Relaxed point defects in InCdNaI4 (Pnma)

Each is one defect in a periodic cell, named by the atoms that it adds and removes. Nearby atoms may have rearranged, and its site needn't be the most stable one. Unless it was free, the lattice is the bulk crystal's, which may come from another functional.

Na in place of one I atom (Cd12I47In12Na13, charge -4), relaxed in r2SCAN:
84
Lattice="0 -13.3898 0 -13.9697 0 0 0 0 -16.7669" pbc="T T T"
I -5.347 -7.815 -16.274
I -5.348 -3.354 -16.273
I -5.3 -12.277 -16.227
I -1.29 -7.792 -15.517
I -1.296 -3.375 -15.514
I -1.218 -12.275 -15.389
Cd -8.16 -7.829 -15.083
Na -13.035 -5.581 -15.091
Cd -8.161 -3.336 -15.078
Cd -8.088 -12.279 -15.034
Na -13.041 -9.99 -14.966
Na -13.046 -1.185 -14.97
I -10.931 -7.772 -14.183
I -10.932 -3.389 -14.174
I -10.883 -12.28 -14.065
In -3.24 -5.59 -13.956
In -3.257 -10.134 -13.656
In -3.252 -1.034 -13.661
I -7.31 -5.583 -13.27
I -7.315 -10.026 -13.245
I -7.316 -1.14 -13.245
I -0.353 -10.002 -11.966
I -0.468 -5.585 -12.001
I -0.353 -1.159 -11.969
I -4.119 -12.277 -11.235
In -10.679 -10.16 -11.196
I -3.97 -7.764 -11.16
In -10.233 -5.592 -11.159
I -3.974 -3.394 -11.165
In -10.677 -1.005 -11.202
Na -6.006 -10.062 -10.064
Cd -1.127 -7.862 -10.114
Na -6.028 -5.578 -10.062
Cd -1.132 -3.302 -10.127
Na -6.008 -1.095 -10.033
Cd -12.372 -12.277 -9.947
I -8.195 -7.807 -9.661
I -8.2 -3.358 -9.673
I -8.332 -12.278 -9.515
I -12.302 -7.573 -9.028
I -12.307 -3.601 -9.039
I -2.051 -9.783 -8.061
I -2.053 -1.381 -8.068
I -1.803 -5.583 -8.038
Cd -13.088 -10.55 -7.738
Cd -13.08 -0.628 -7.746
Na -10.622 -12.277 -7.464
I -5.693 -10.012 -6.874
I -5.676 -5.581 -6.906
I -5.697 -1.154 -6.862
Cd -12.939 -5.579 -6.783
Na -7.902 -7.801 -6.551
Na -7.916 -3.372 -6.569
Na -7.63 -12.271 -6.24
I -10.08 -5.584 -5.804
In -3.451 -7.844 -5.686
In -3.447 -3.313 -5.686
I -9.852 -10.053 -5.58
I -9.851 -1.107 -5.574
In -3.373 -12.275 -5.348
I -13.649 -7.803 -4.976
I -13.651 -3.357 -4.979
I -13.95 -12.275 -4.758
I -6.754 -7.813 -3.378
I -6.752 -3.351 -3.382
I -6.67 -12.275 -3.29
In -11.088 -12.271 -3.145
In -10.873 -7.831 -3.116
In -10.871 -3.325 -3.117
I -3.176 -10.033 -2.591
I -3.181 -5.579 -2.579
I -3.176 -1.122 -2.591
Na -0.99 -7.757 -1.903
Na -0.996 -3.386 -1.897
Na -1.006 -12.264 -1.739
Cd -5.958 -5.582 -1.603
Cd -5.935 -10.009 -1.513
Cd -5.932 -1.156 -1.512
I -12.75 -5.573 -1.419
I -12.776 -9.985 -1.341
I -12.776 -1.171 -1.34
I -8.725 -10.064 -0.353
I -8.718 -5.579 -0.373
I -8.721 -1.107 -0.354

Na in place of one I atom (Cd12I47In12Na13, charge -1, atomic moments summing to 0.5 μB), relaxed in r2SCAN:
84
Lattice="0 -13.3898 0 -13.9697 0 0 0 0 -16.7669" pbc="T T T"
I -5.312 -12.274 -16.259
I -5.315 -7.831 -16.305
I -5.318 -3.351 -16.283
I -1.22 -7.829 -15.447
I -1.288 -3.381 -15.429
I -1.209 -12.299 -15.341
Cd -8.093 -12.279 -15.156
Cd -8.09 -7.811 -15.155
Cd -8.094 -3.352 -15.168
Na -13.04 -5.563 -15.025
Na -13.02 -1.169 -14.987
Na -13.009 -10.027 -14.938
I -10.852 -12.289 -14.147
I -10.855 -7.794 -14.137
I -10.853 -3.371 -14.146
In -3.243 -5.673 -14.009
In -3.373 -0.988 -13.812
In -3.107 -10.122 -13.599
I -7.35 -10.054 -13.269
I -7.313 -5.591 -13.297
I -7.35 -1.129 -13.253
I -0.366 -5.681 -11.969
I -0.317 -1.308 -11.935
I -0.215 -10.111 -11.848
In -10.251 -9.937 -11.489
In -10.15 -1.236 -11.471
I -4.083 -3.461 -11.375
I -4.055 -12.337 -11.257
In -10.16 -5.561 -11.305
I -3.916 -7.825 -11.068
Cd -1.399 -3.578 -10.244
Na -5.95 -10.128 -10.13
Cd -1.113 -7.992 -10.103
Na -5.97 -5.614 -10.133
Na -5.848 -1.139 -10.015
I -8.196 -7.834 -9.813
I -8.186 -3.329 -9.778
I -8.386 -12.299 -9.619
Cd -13.461 -0.705 -9.188
I -12.216 -7.606 -8.965
I -12.233 -3.4 -8.977
I -1.712 -5.724 -8.064
I -2.108 -1.637 -8.147
I -2.005 -9.964 -7.988
Na -10.81 -12.508 -7.786
Cd -13.771 -11.803 -7.807
I -5.791 -10.017 -6.952
I -5.747 -5.538 -7.005
I -5.731 -1.164 -6.879
Cd -12.519 -9.519 -6.775
Cd -12.963 -5.325 -6.768
Na -7.952 -7.726 -6.689
Na -8.02 -3.317 -6.581
Na -7.726 -12.357 -6.338
I -10.152 -5.572 -5.836
I -9.874 -10.058 -5.728
I -10.008 -1.081 -5.694
In -3.797 -7.793 -5.458
In -3.649 -3.374 -5.426
In -3.655 -12.248 -5.319
I -13.644 -7.681 -4.896
I -13.754 -3.326 -4.873
I -13.922 -12.292 -4.82
I -6.709 -7.794 -3.482
I -6.663 -12.252 -3.378
I -6.702 -3.355 -3.436
In -10.957 -3.311 -3.17
In -11.042 -12.352 -3.097
In -10.8 -7.763 -2.857
I -3.166 -10.036 -2.6
I -3.159 -5.602 -2.557
I -3.166 -1.116 -2.587
Na -1.014 -7.816 -1.776
Na -1.016 -3.397 -1.796
Na -1.037 -12.253 -1.699
Cd -5.92 -9.998 -1.568
Cd -5.938 -5.579 -1.621
Cd -5.913 -1.142 -1.567
I -12.751 -10.006 -1.362
I -12.727 -5.609 -1.377
I -12.793 -1.145 -1.362
I -8.708 -10.033 -0.424
I -8.713 -5.591 -0.435
I -8.698 -1.104 -0.416

Na in place of one I atom (Cd12I47In12Na13, charge -3, atomic moments summing to 0.5 μB), relaxed in r2SCAN:
84
Lattice="0 -13.3898 0 -13.9697 0 0 0 0 -16.7669" pbc="T T T"
I -5.25 -12.279 -16.276
I -5.308 -7.833 -16.288
I -5.309 -3.342 -16.293
I -1.28 -7.809 -15.462
I -1.278 -3.359 -15.471
I -1.213 -12.28 -15.439
Cd -8.092 -12.28 -15.071
Cd -8.132 -7.849 -15.097
Cd -8.136 -3.317 -15.098
Na -13.039 -10.016 -14.967
Na -13.015 -5.581 -15.049
Na -13.037 -1.144 -14.966
I -10.88 -12.275 -14.059
I -10.898 -7.807 -14.12
I -10.898 -3.355 -14.123
In -3.258 -5.586 -13.966
In -3.239 -10.152 -13.671
In -3.243 -1.019 -13.686
I -7.312 -10.053 -13.255
I -7.292 -5.583 -13.284
I -7.305 -1.121 -13.268
I -0.492 -5.588 -12.029
I -0.361 -10.042 -11.893
I -0.373 -1.151 -11.914
In -10.201 -5.559 -11.273
I -4.16 -12.276 -11.179
I -4.026 -7.791 -11.153
I -4.024 -3.362 -11.158
In -10.693 -10.1 -11.085
In -10.851 -1.003 -11.045
Na -6.112 -10.118 -10.097
Cd -1.224 -7.827 -10.137
Na -6.071 -5.563 -10.124
Cd -1.231 -3.356 -10.142
Na -6.124 -1.036 -10.125
I -8.257 -7.838 -9.724
I -8.259 -3.32 -9.736
Cd -12.437 -12.149 -9.625
I -8.584 -12.269 -9.346
I -12.317 -7.515 -9.069
I -12.323 -3.624 -9.043
I -2.012 -9.774 -8.008
I -1.812 -5.587 -8.038
I -1.996 -1.398 -8.003
Cd -13.083 -0.872 -7.897
Cd -13.074 -10.199 -7.716
Na -10.924 -12.273 -6.993
I -5.734 -5.589 -6.989
I -5.692 -10.039 -6.917
I -5.683 -1.132 -6.937
Cd -12.981 -5.592 -6.713
Na -7.931 -7.804 -6.604
Na -7.915 -3.373 -6.63
Na -7.685 -12.297 -6.258
I -10.091 -5.583 -5.859
In -3.423 -12.272 -5.661
I -9.799 -10.003 -5.457
In -3.59 -7.796 -5.547
In -3.587 -3.369 -5.538
I -9.814 -1.184 -5.488
I -13.584 -12.294 -5.016
I -13.602 -7.878 -5.006
I -13.633 -3.352 -4.967
I -6.673 -7.799 -3.422
I -6.673 -3.363 -3.426
I -6.601 -12.28 -3.347
In -10.845 -7.789 -3.078
In -10.863 -3.391 -3.093
In -10.876 -12.287 -3.007
I -3.099 -10.044 -2.695
I -3.101 -1.129 -2.693
I -3.137 -5.586 -2.555
Na -0.923 -12.293 -1.91
Na -0.978 -7.794 -1.858
Na -0.976 -3.374 -1.856
Cd -5.853 -10.023 -1.559
Cd -5.924 -5.581 -1.597
Cd -5.852 -1.147 -1.558
I -12.742 -10.006 -1.383
I -12.765 -5.598 -1.385
I -12.739 -1.167 -1.38
I -8.692 -10.064 -0.393
I -8.697 -5.582 -0.377
I -8.687 -1.101 -0.394

Na in place of one Cd atom (Cd11I48In12Na13, charge -1), relaxed in r2SCAN:
84
Lattice="0 -13.3898 0 -13.9697 0 0 0 0 -16.7669" pbc="T T T"
I -5.229 -12.276 -16.413
I -5.235 -7.791 -16.349
I -5.231 -3.376 -16.346
I -1.192 -7.82 -15.351
I -1.192 -3.336 -15.353
I -1.21 -12.273 -15.345
Cd -8.026 -3.326 -15.155
Na -8.11 -12.279 -15.148
Cd -8.024 -7.841 -15.147
Na -12.891 -10.075 -15.004
Na -12.915 -5.58 -15.028
Na -12.89 -1.085 -15.005
I -10.819 -7.803 -14.167
I -10.818 -3.366 -14.167
I -10.942 -12.278 -13.956
In -3.208 -10.052 -13.824
In -3.163 -5.578 -13.823
In -3.207 -1.107 -13.825
I -7.263 -5.583 -13.289
I -7.218 -9.944 -13.235
I -7.22 -1.228 -13.238
I -0.294 -10.033 -11.854
I -0.273 -5.58 -11.866
I -0.295 -1.125 -11.855
In -10.088 -10.043 -11.445
In -10.086 -1.127 -11.447
In -10.114 -5.584 -11.345
I -3.839 -12.273 -11.012
I -3.822 -7.804 -11.011
I -3.824 -3.363 -11.009
Na -5.985 -10.006 -10.179
Na -5.982 -1.158 -10.175
Na -5.952 -5.589 -10.132
Cd -1.072 -12.274 -10.003
Cd -1.066 -7.812 -9.997
Cd -1.066 -3.346 -9.997
I -8.184 -12.28 -9.801
I -8.207 -7.771 -9.723
I -8.204 -3.395 -9.724
I -12.268 -12.273 -8.815
I -12.272 -7.809 -8.809
I -12.268 -3.347 -8.81
I -1.711 -10.048 -7.935
I -1.708 -5.579 -7.943
I -1.712 -1.11 -7.933
I -5.786 -10.039 -7.003
I -5.763 -5.58 -6.979
I -5.785 -1.117 -6.998
Cd -12.911 -10.045 -6.764
Cd -12.911 -5.578 -6.759
Cd -12.911 -1.112 -6.762
Na -8.036 -12.273 -6.653
Na -8.027 -7.794 -6.602
Na -8.026 -3.364 -6.601
I -10.147 -10.043 -5.747
I -10.152 -5.58 -5.745
I -10.147 -1.114 -5.748
In -3.857 -12.271 -5.424
In -3.82 -7.808 -5.431
In -3.818 -3.349 -5.432
I -13.695 -12.272 -4.882
I -13.702 -7.814 -4.891
I -13.702 -3.344 -4.889
I -6.732 -12.274 -3.522
I -6.659 -7.796 -3.511
I -6.656 -3.366 -3.516
In -10.798 -12.275 -2.923
In -10.781 -7.82 -2.913
In -10.778 -3.339 -2.913
I -3.152 -10.022 -2.674
I -3.151 -1.135 -2.675
I -3.134 -5.58 -2.647
Na -1.104 -12.273 -1.72
Na -1.057 -7.812 -1.733
Na -1.056 -3.347 -1.733
Cd -5.918 -10.072 -1.583
Cd -5.905 -5.581 -1.618
Cd -5.917 -1.091 -1.586
I -12.778 -10.051 -1.402
I -12.768 -5.582 -1.398
I -12.777 -1.11 -1.402
I -8.676 -9.924 -0.497
I -8.678 -1.231 -0.498
I -8.659 -5.582 -0.443

Cd in place of one I atom (Cd13I47In12Na12, charge +1), relaxed in r2SCAN:
84
Lattice="0 -13.3898 0 -13.9697 0 0 0 0 -16.7669" pbc="T T T"
I -5.26 -12.278 -16.292
I -5.255 -7.806 -16.296
I -5.261 -3.362 -16.294
I -1.203 -12.274 -15.383
I -1.186 -7.835 -15.371
I -1.189 -3.326 -15.373
Cd -8.014 -12.277 -15.132
Na -12.928 -10.07 -15.066
Cd -8.004 -7.809 -15.114
Cd -8.012 -3.356 -15.118
Na -12.931 -1.093 -15.068
Na -12.948 -5.582 -15.007
I -10.797 -12.277 -14.104
I -10.794 -7.839 -14.079
I -10.796 -3.328 -14.074
In -3.13 -5.581 -13.867
In -3.139 -10.053 -13.833
In -3.142 -1.115 -13.837
I -7.247 -10.073 -13.201
I -7.247 -5.58 -13.241
I -7.25 -1.097 -13.204
I -0.236 -10.06 -11.885
I -0.196 -5.581 -11.896
I -0.238 -1.099 -11.883
In -10.241 -9.901 -11.511
In -10.234 -1.264 -11.506
In -10.154 -5.583 -11.26
I -3.748 -7.746 -11.068
I -3.753 -3.417 -11.066
I -3.862 -12.276 -10.998
Cd -8.661 -12.273 -10.071
Na -5.74 -9.902 -10.138
Na -5.939 -5.59 -10.133
Na -5.742 -1.258 -10.137
Cd -1.059 -12.276 -10.009
Cd -1.002 -7.804 -10.019
Cd -1.004 -3.358 -10.021
I -8.182 -7.881 -9.809
I -8.178 -3.291 -9.806
I -12.215 -12.271 -8.811
I -12.231 -7.83 -8.833
I -12.234 -3.332 -8.836
I -1.698 -10.051 -7.977
I -1.663 -5.582 -7.969
I -1.705 -1.113 -7.975
I -5.867 -10.123 -7.041
I -5.799 -5.581 -6.99
I -5.877 -1.044 -7.04
Cd -12.912 -10.046 -6.77
Cd -12.908 -5.58 -6.759
Cd -12.914 -1.113 -6.77
Na -8.051 -7.811 -6.651
Na -8.056 -3.359 -6.646
Na -8.014 -12.276 -6.237
I -10.151 -10.033 -5.756
I -10.153 -5.582 -5.776
I -10.154 -1.13 -5.754
In -3.835 -12.28 -5.431
In -3.892 -7.834 -5.418
In -3.891 -3.327 -5.409
I -13.714 -12.274 -4.913
I -13.712 -7.816 -4.913
I -13.713 -3.347 -4.91
I -6.739 -7.831 -3.465
I -6.736 -3.338 -3.466
I -6.693 -12.279 -3.396
In -10.839 -7.798 -2.966
In -10.839 -3.366 -2.966
In -10.855 -12.275 -2.947
I -3.197 -5.585 -2.673
I -3.172 -10.044 -2.639
I -3.173 -1.124 -2.634
Na -1.065 -12.277 -1.758
Na -1.065 -7.809 -1.755
Na -1.063 -3.359 -1.755
Cd -5.897 -10.018 -1.554
Cd -5.939 -5.586 -1.622
Cd -5.9 -1.154 -1.553
I -12.771 -10.045 -1.424
I -12.779 -5.583 -1.394
I -12.771 -1.116 -1.426
I -8.664 -10.032 -0.37
I -8.681 -5.584 -0.387
I -8.671 -1.134 -0.369

Cd in place of one I atom (Cd13I47In12Na12, charge +3), loosely relaxed in r2SCAN:
84
Lattice="0 -13.3898 0 -13.9697 0 0 0 0 -16.7669" pbc="T T T"
I -5.408 -12.264 -16.279
I -5.362 -7.756 -16.272
I -5.331 -3.322 -16.293
I -1.31 -12.234 -15.371
I -1.23 -3.329 -15.381
I -1.223 -7.87 -15.259
Cd -8.177 -12.153 -15.216
Na -12.997 -1.032 -15.238
Cd -8.092 -7.759 -15.07
Na -12.992 -5.622 -15.061
Cd -8.072 -3.362 -15.148
Na -12.937 -10.092 -15.017
In -3.348 -1.15 -14.177
I -10.829 -12.307 -14.068
In -3.454 -10.004 -14.106
I -10.966 -3.333 -14.144
I -10.823 -7.804 -13.987
In -3.173 -5.587 -13.885
I -7.292 -10.038 -13.243
I -7.301 -5.492 -13.232
I -7.158 -1.097 -13.224
I -0.285 -1.043 -12.026
I -0.17 -5.619 -11.944
I -13.94 -10.168 -11.714
Cd -11.623 -1.855 -11.653
In -10.115 -9.965 -11.432
In -10.077 -5.662 -11.294
I -3.927 -12.263 -11.233
I -3.648 -7.863 -11.123
I -3.687 -3.31 -11.063
In -9.112 -1.063 -11.05
Cd -1.359 -12.056 -10.104
Na -5.781 -9.904 -10.096
Cd -0.932 -7.808 -10.071
Na -5.668 -5.658 -10.086
Cd -1.008 -3.491 -10.064
I -8.102 -7.76 -9.834
Na -5.452 -1.141 -9.705
I -8.038 -12.269 -9.613
I -7.903 -3.292 -9.636
I -12.221 -3.308 -9.014
I -12.215 -7.784 -8.756
I -1.398 -0.858 -8.146
I -1.6 -10.006 -7.953
I -1.653 -5.559 -8
I -5.836 -10.024 -6.963
I -5.796 -5.558 -6.946
Na -8.083 -7.772 -6.68
Cd -12.945 -5.658 -6.722
I -5.769 -1.074 -6.699
Cd -13.008 -9.741 -6.497
Na -8.024 -12.231 -6.381
Na -8.027 -3.337 -6.45
Cd -13.032 -1.141 -6.421
I -10.254 -1.052 -5.971
I -10.244 -10.011 -5.812
I -10.229 -5.53 -5.751
In -3.865 -12.173 -5.251
In -3.932 -7.788 -5.313
In -3.864 -3.388 -5.252
I -13.74 -12.153 -4.909
I -13.834 -3.405 -4.921
I -13.884 -7.666 -4.747
I -6.82 -7.763 -3.461
I -6.802 -12.229 -3.381
I -6.803 -3.34 -3.405
In -10.862 -12.21 -2.923
In -10.834 -7.763 -2.86
In -10.837 -3.327 -2.898
I -3.247 -1.083 -2.574
I -3.249 -9.988 -2.504
I -3.237 -5.573 -2.538
Na -1.145 -12.234 -1.707
Na -1.142 -3.321 -1.708
Cd -6.016 -9.956 -1.601
Na -1.138 -7.782 -1.589
Cd -6.005 -5.572 -1.594
Cd -5.998 -1.108 -1.581
I -12.855 -1.078 -1.543
I -12.808 -10.025 -1.399
I -12.804 -5.525 -1.392
I -8.771 -9.952 -0.396
I -8.777 -5.544 -0.356
I -8.765 -1.135 -0.315

Cd in place of one I atom (Cd13I47In12Na12, charge -1), relaxed in r2SCAN:
84
Lattice="0 -13.3898 0 -13.9697 0 0 0 0 -16.7669" pbc="T T T"
I -5.271 -12.281 -16.33
I -5.283 -7.818 -16.328
I -5.266 -3.345 -16.347
I -1.271 -7.735 -15.541
I -1.19 -12.298 -15.352
I -1.221 -3.375 -15.419
Cd -8.045 -12.262 -15.18
Cd -8.024 -7.816 -15.153
Na -12.979 -9.965 -15.079
Cd -8.042 -3.357 -15.148
Na -12.936 -1.139 -14.971
Na -12.977 -5.591 -14.922
I -10.811 -12.249 -14.198
I -10.787 -7.804 -14.161
I -10.805 -3.347 -14.145
In -3.122 -9.975 -13.871
In -3.231 -5.549 -13.88
In -3.181 -1.16 -13.862
I -7.279 -10.054 -13.279
I -7.243 -5.569 -13.297
I -7.271 -1.111 -13.28
I -0.27 -9.788 -12.135
I -0.274 -1.402 -12.028
I -0.38 -5.528 -11.893
In -10.147 -10.01 -11.39
In -10.12 -1.134 -11.4
In -10.215 -5.597 -11.273
I -3.828 -12.307 -11.186
I -3.921 -7.721 -11.234
I -3.867 -3.314 -10.998
Cd -0.959 -12.455 -10.388
Na -5.961 -5.55 -10.185
Na -5.787 -10.035 -10.07
Cd -1.121 -7.804 -10.102
Na -5.948 -1.078 -10.126
Cd -1.118 -3.354 -9.9
I -8.248 -12.242 -9.762
I -8.181 -7.833 -9.805
I -8.215 -3.319 -9.794
I -12.224 -7.577 -9.041
I -12.292 -3.265 -8.732
Cd -13.405 -11.402 -8.509
I -2.042 -9.615 -8.034
I -1.702 -5.531 -7.922
I -1.762 -1.295 -7.758
I -5.772 -5.57 -7.054
I -5.796 -1.127 -6.973
I -5.823 -10.062 -6.916
Cd -12.832 -5.709 -6.863
Na -8.021 -12.31 -6.626
Cd -12.157 -10.121 -6.575
Na -7.96 -7.775 -6.639
Na -8.053 -3.333 -6.646
Cd -13.141 -1.405 -6.38
I -10.085 -5.587 -5.759
I -10.273 -1.083 -5.839
In -3.678 -7.827 -5.59
In -3.758 -3.392 -5.483
In -3.759 -12.285 -5.448
I -9.657 -10.019 -5.181
I -13.516 -7.885 -4.925
I -13.799 -12.502 -4.714
I -13.698 -3.666 -4.718
I -6.658 -12.317 -3.477
I -6.677 -7.78 -3.464
I -6.718 -3.361 -3.502
In -10.866 -12.431 -2.881
In -10.78 -3.442 -2.852
In -10.71 -7.767 -2.817
I -3.127 -10.079 -2.641
I -3.123 -5.594 -2.615
I -3.137 -1.163 -2.64
Na -0.972 -7.816 -1.907
Na -1.031 -12.353 -1.707
Cd -5.885 -10.039 -1.66
Na -1.061 -3.405 -1.723
Cd -5.885 -5.578 -1.649
Cd -5.893 -1.139 -1.636
I -12.731 -10.081 -1.427
I -12.709 -5.596 -1.281
I -12.744 -1.247 -1.297
I -8.658 -10.05 -0.477
I -8.671 -5.56 -0.427
I -8.675 -1.128 -0.431

Cd in place of one I atom (Cd13I47In12Na12, charge -3), relaxed in r2SCAN:
84
Lattice="0 -13.3898 0 -13.9697 0 0 0 0 -16.7669" pbc="T T T"
I -5.282 -3.388 -16.362
I -5.262 -12.275 -16.334
I -5.268 -7.839 -16.335
I -1.246 -7.815 -15.495
I -1.275 -3.423 -15.516
I -1.167 -12.306 -15.36
Cd -8.064 -7.839 -15.175
Cd -8.048 -12.323 -15.135
Cd -8.076 -3.342 -15.125
Na -12.925 -10.024 -15.022
Na -12.949 -5.587 -15.037
Na -12.924 -1.196 -14.988
I -10.804 -12.298 -14.199
I -10.81 -7.835 -14.18
I -10.814 -3.376 -14.142
In -3.266 -5.634 -13.925
In -3.263 -1.184 -13.903
In -3.12 -10.048 -13.796
I -7.27 -10.083 -13.283
I -7.23 -5.618 -13.331
I -7.183 -1.138 -13.349
I -0.274 -9.92 -12.052
I -0.414 -1.43 -12.132
I -0.462 -5.66 -11.978
In -10.112 -10.18 -11.321
In -10.187 -5.474 -11.275
I -3.824 -12.349 -11.152
I -3.932 -7.817 -11.163
I -3.993 -3.419 -11.221
Cd -0.954 -12.485 -10.194
Na -6.025 -5.607 -10.187
Na -6.059 -1.137 -10.176
Cd -1.231 -3.468 -10.073
Na -5.848 -10.122 -10.018
Cd -1.104 -7.909 -10.025
In -11.718 -0.297 -9.864
I -8.173 -7.891 -9.782
I -8.221 -3.371 -9.789
I -8.235 -12.25 -9.654
I -12.289 -3.585 -9.147
I -12.195 -7.582 -9.018
Cd -13.283 -11.852 -8.122
I -2.03 -9.766 -7.98
I -1.716 -5.635 -7.976
I -1.952 -1.529 -8.032
I -5.673 -5.593 -7.07
I -5.745 -1.116 -6.979
I -5.756 -10.058 -6.859
Cd -12.806 -5.521 -6.868
Cd -12.501 -0.921 -6.904
Cd -12.263 -9.828 -6.772
Na -7.906 -3.368 -6.691
Na -7.898 -7.776 -6.648
Na -7.949 -12.297 -6.526
I -10.007 -5.567 -5.833
In -3.556 -7.858 -5.66
In -3.584 -3.317 -5.71
In -3.547 -12.307 -5.422
I -9.795 -1.171 -5.402
I -9.708 -9.954 -5.315
I -13.505 -7.739 -4.953
I -13.497 -3.326 -5.021
I -13.949 -12.362 -4.613
I -6.632 -12.292 -3.467
I -6.666 -7.775 -3.47
I -6.689 -3.398 -3.502
In -11.054 -12.318 -3.027
In -10.694 -3.396 -2.997
In -10.69 -7.735 -2.858
I -3.113 -10.062 -2.651
I -3.078 -5.589 -2.651
I -3.141 -1.138 -2.628
Na -1.003 -7.8 -1.853
Na -0.995 -3.378 -1.888
Na -0.993 -12.303 -1.683
Cd -5.88 -10.043 -1.652
Cd -5.85 -5.583 -1.672
Cd -5.907 -1.159 -1.663
I -12.726 -9.956 -1.364
I -12.757 -5.583 -1.395
I -12.714 -1.239 -1.334
I -8.66 -10.062 -0.464
I -8.661 -1.131 -0.471
I -8.678 -5.584 -0.431

Cd in place of one I atom (Cd13I47In12Na12, charge +2, atomic moments summing to 0.6 μB), loosely relaxed in r2SCAN:
84
Lattice="0 -13.3898 0 -13.9697 0 0 0 0 -16.7669" pbc="T T T"
I -5.233 -3.301 -16.374
I -5.281 -12.228 -16.316
I -5.262 -7.74 -16.311
I -1.26 -12.216 -15.265
Cd -7.976 -3.29 -15.285
I -1.154 -3.298 -15.289
Cd -8.027 -12.204 -15.167
Cd -8.022 -7.751 -15.16
I -1.204 -7.8 -15.19
Na -12.953 -0.944 -15.104
Na -12.951 -5.624 -15.039
Na -12.915 -10.027 -14.94
I -10.869 -3.287 -14.711
I -10.739 -12.252 -14.058
I -10.761 -7.729 -14.067
In -3.43 -9.98 -14.027
In -3.249 -1.14 -13.968
In -3.157 -5.509 -13.797
I -7.245 -5.462 -13.296
I -7.237 -1.117 -13.311
I -7.248 -9.975 -13.248
I -0.191 -5.464 -11.793
I -0.166 -1.082 -11.771
I -0.05 -10.124 -11.721
Cd -11.755 -3.316 -11.737
In -10.152 -9.935 -11.442
In -9.785 -5.547 -11.368
In -9.769 -1.096 -11.438
I -3.998 -12.224 -11.185
I -3.69 -7.808 -11.047
I -3.787 -3.253 -10.97
Cd -1.351 -12.226 -10.194
Na -5.971 -9.956 -10.182
Cd -0.988 -7.831 -9.977
Na -5.745 -5.55 -10.017
Na -5.893 -1.061 -9.997
I -8.336 -12.294 -9.778
I -8.18 -7.673 -9.799
Cd -1.145 -3.302 -9.797
I -8.085 -3.321 -9.721
I -12.271 -7.731 -8.717
I -12.304 -3.266 -8.559
I -1.573 -10.123 -7.974
I -1.567 -0.879 -7.957
I -1.746 -5.567 -7.9
I -5.868 -9.997 -7.067
I -5.833 -5.549 -6.902
I -5.802 -1.052 -6.907
Na -8.074 -12.245 -6.587
Na -8.108 -7.747 -6.59
Cd -12.964 -5.579 -6.647
Cd -13.016 -9.761 -6.49
Na -8.077 -3.316 -6.528
Cd -13.029 -1.259 -6.326
I -10.242 -10.021 -5.844
I -10.228 -1.068 -5.696
I -10.226 -5.539 -5.609
In -3.896 -12.167 -5.4
In -3.904 -7.801 -5.403
In -3.858 -3.325 -5.37
I -13.692 -12.191 -4.886
I -13.86 -7.698 -4.72
I -13.887 -3.423 -4.707
I -6.725 -12.187 -3.48
I -6.724 -7.803 -3.486
I -6.725 -3.302 -3.482
In -10.812 -12.19 -2.883
In -10.824 -7.79 -2.828
In -10.783 -3.323 -2.785
I -3.162 -9.993 -2.579
I -3.167 -5.552 -2.632
I -3.166 -1.058 -2.642
Cd -5.901 -5.551 -1.678
Cd -5.905 -1.062 -1.682
Na -1.103 -12.21 -1.642
Cd -5.913 -9.991 -1.607
Na -1.122 -7.783 -1.555
Na -1.109 -3.3 -1.627
I -12.777 -5.574 -1.355
I -12.802 -1.033 -1.441
I -12.797 -10.009 -1.314
I -8.631 -5.569 -0.483
I -8.638 -1.015 -0.484
I -8.682 -9.987 -0.385

Cd in place of one I atom (Cd13I47In12Na12, charge -2, atomic moments summing to 0.5 μB), relaxed in r2SCAN:
84
Lattice="0 -13.3898 0 -13.9697 0 0 0 0 -16.7669" pbc="T T T"
I -5.246 -3.39 -16.375
I -5.243 -12.279 -16.346
I -5.247 -7.843 -16.34
I -1.176 -7.816 -15.488
I -1.216 -3.417 -15.44
I -1.154 -12.32 -15.339
Cd -8.025 -7.838 -15.187
Cd -8.038 -12.332 -15.142
Na -12.88 -5.602 -15.067
Cd -8.041 -3.359 -15.129
Na -12.881 -10.065 -15.03
Na -12.881 -1.196 -14.968
I -10.781 -12.315 -14.164
I -10.773 -7.839 -14.204
I -10.779 -3.382 -14.151
In -3.196 -5.638 -13.864
In -3.258 -1.195 -13.92
In -3.075 -10.02 -13.824
I -7.139 -1.148 -13.363
I -7.26 -10.081 -13.295
I -7.21 -5.623 -13.334
I -0.242 -9.94 -12.008
I -0.285 -1.411 -12.021
I -0.378 -5.66 -11.932
In -10.102 -10.106 -11.375
In -10.179 -5.46 -11.294
I -3.881 -12.358 -11.18
I -3.886 -7.817 -11.116
I -3.909 -3.398 -11.146
Cd -1.119 -12.517 -10.215
Na -6.001 -5.583 -10.18
Na -6.117 -1.142 -10.22
Na -5.898 -10.092 -10.079
Cd -1.073 -7.903 -10.007
Cd -1.167 -3.504 -10.001
In -11.701 -0.299 -9.854
I -8.17 -7.86 -9.81
I -8.232 -3.376 -9.805
I -8.272 -12.245 -9.715
I -12.173 -7.581 -8.971
I -12.266 -3.512 -8.966
Cd -13.378 -11.672 -8.3
I -1.951 -9.777 -7.946
I -1.705 -5.648 -7.943
I -1.929 -1.498 -7.937
I -5.697 -5.58 -7.059
I -5.78 -1.116 -7.021
I -5.757 -10.05 -6.93
Cd -12.112 -9.92 -6.775
Cd -12.822 -5.602 -6.789
Cd -13.019 -0.97 -6.801
Na -7.909 -7.734 -6.689
Na -7.979 -3.325 -6.7
Na -7.965 -12.296 -6.591
I -10.027 -5.556 -5.755
I -10.104 -1.083 -5.812
In -3.629 -7.857 -5.599
In -3.721 -3.351 -5.561
In -3.701 -12.299 -5.468
I -9.643 -9.947 -5.292
I -13.475 -7.846 -4.944
I -13.598 -3.378 -4.949
I -13.892 -12.396 -4.699
I -6.632 -12.305 -3.495
I -6.64 -7.79 -3.482
I -6.702 -3.367 -3.525
In -10.956 -12.381 -3.02
In -10.75 -3.317 -3.048
In -10.675 -7.746 -2.835
I -3.103 -10.07 -2.671
I -3.074 -5.588 -2.66
I -3.134 -1.144 -2.639
Na -0.967 -7.804 -1.861
Na -1.02 -3.37 -1.8
Na -1.012 -12.313 -1.694
Cd -5.863 -10.052 -1.651
Cd -5.852 -5.586 -1.674
Cd -5.893 -1.15 -1.653
I -12.71 -10.037 -1.409
I -12.713 -5.547 -1.431
I -12.738 -1.202 -1.325
I -8.634 -10.067 -0.472
I -8.648 -5.58 -0.455
I -8.642 -1.133 -0.469
